Relaxed crystal structures

LiBeP (P63/mmc), relaxed in HSE06:
{"group": "P6_3/mmc", "cell": {"a": 3.613, "c": 7.388}, "sites": [["Li", "2a", 0, 0, 0], ["Be", "2c", "1/3", "2/3", 0.25], ["P", "2d", "1/3", "2/3", 0.75]]}

LiBeP (P-6m2), relaxed in HSE06:
{"group": "P-6m2", "cell": {"a": 3.59, "c": 3.98}, "sites": [["Li", "1a", 0, 0, 0], ["Be", "1d", "1/3", "2/3", 0.5], ["P", "1f", "2/3", "1/3", 0.5]]}

KBeP (P63/mmc), relaxed in HSE06:
{"group": "P6_3/mmc", "cell": {"a": 3.735, "c": 10.326}, "sites": [["K", "2a", 0, 0, 0], ["Be", "2c", "1/3", "2/3", 0.25], ["P", "2d", "1/3", "2/3", 0.75]]}

CsBeP (Cmcm), relaxed in r2SCAN:
{"group": "Cmcm", "cell": {"a": 7.159, "b": 12.251, "c": 5.317}, "sites": [["Cs", "4c", 0, 0.682, 0.25], ["Be", "4a", 0, 0, 0], ["P", "4c", 0, 0.1213, 0.25]]}

CsBeP (C2/m), relaxed in r2SCAN:
{"group": "C2/m", "cell": {"a": 13.841, "b": 3.77, "c": 6.588, "beta": 107.5}, "sites": [["Cs", "4i", 0.5896, 0, 0.3127], ["Be", "4i", 0.2851, 0, 0.0761], ["P", "4i", 0.8531, 0, 0.1842]]}

RbBeSb (C2/m), relaxed in HSE06:
{"group": "C2/m", "cell": {"a": 14.438, "b": 4.094, "c": 6.667, "beta": 104.62}, "sites": [["Rb", "4i", 0.5952, 0, 0.3052], ["Be", "4i", 0.2809, 0, 0.0742], ["Sb", "4i", 0.8651, 0, 0.2035]]}

KBeAs (C2/m), relaxed in HSE06:
{"group": "C2/m", "cell": {"a": 13.124, "b": 3.821, "c": 6.113, "beta": 105.15}, "sites": [["K", "4i", 0.5913, 0, 0.3101], ["Be", "4i", 0.2839, 0, 0.0834], ["As", "4i", 0.8625, 0, 0.2033]]}

NaBeP (C2/m), relaxed in HSE06:
{"group": "C2/m", "cell": {"a": 12.525, "b": 3.62, "c": 5.055, "beta": 103.14}, "sites": [["Na", "4i", 0.5845, 0, 0.3034], ["Be", "4i", 0.284, 0, 0.1016], ["P", "4i", 0.868, 0, 0.1973]]}

RbBeAs (C2/m), relaxed in HSE06:
{"group": "C2/m", "cell": {"a": 13.586, "b": 3.847, "c": 6.375, "beta": 105.91}, "sites": [["Rb", "4i", 0.591, 0, 0.3104], ["Be", "4i", 0.2839, 0, 0.0794], ["As", "4i", 0.8596, 0, 0.1966]]}

KBeAs (Pnma), relaxed in HSE06:
{"group": "Pnma", "cell": {"a": 6.172, "b": 3.826, "c": 12.494}, "sites": [["K", "4c", 0.5977, 0.25, 0.1587], ["Be", "4c", 0.0652, 0.25, 0.0338], ["As", "4c", 0.8524, 0.25, 0.8887]]}

KBeAs (Cmcm), relaxed in HSE06:
{"group": "Cmcm", "cell": {"a": 5.639, "b": 14.789, "c": 3.837}, "sites": [["K", "4c", 0, 0.3422, 0.25], ["Be", "4c", 0, 0.9624, 0.25], ["As", "4c", 0, 0.1133, 0.25]]}
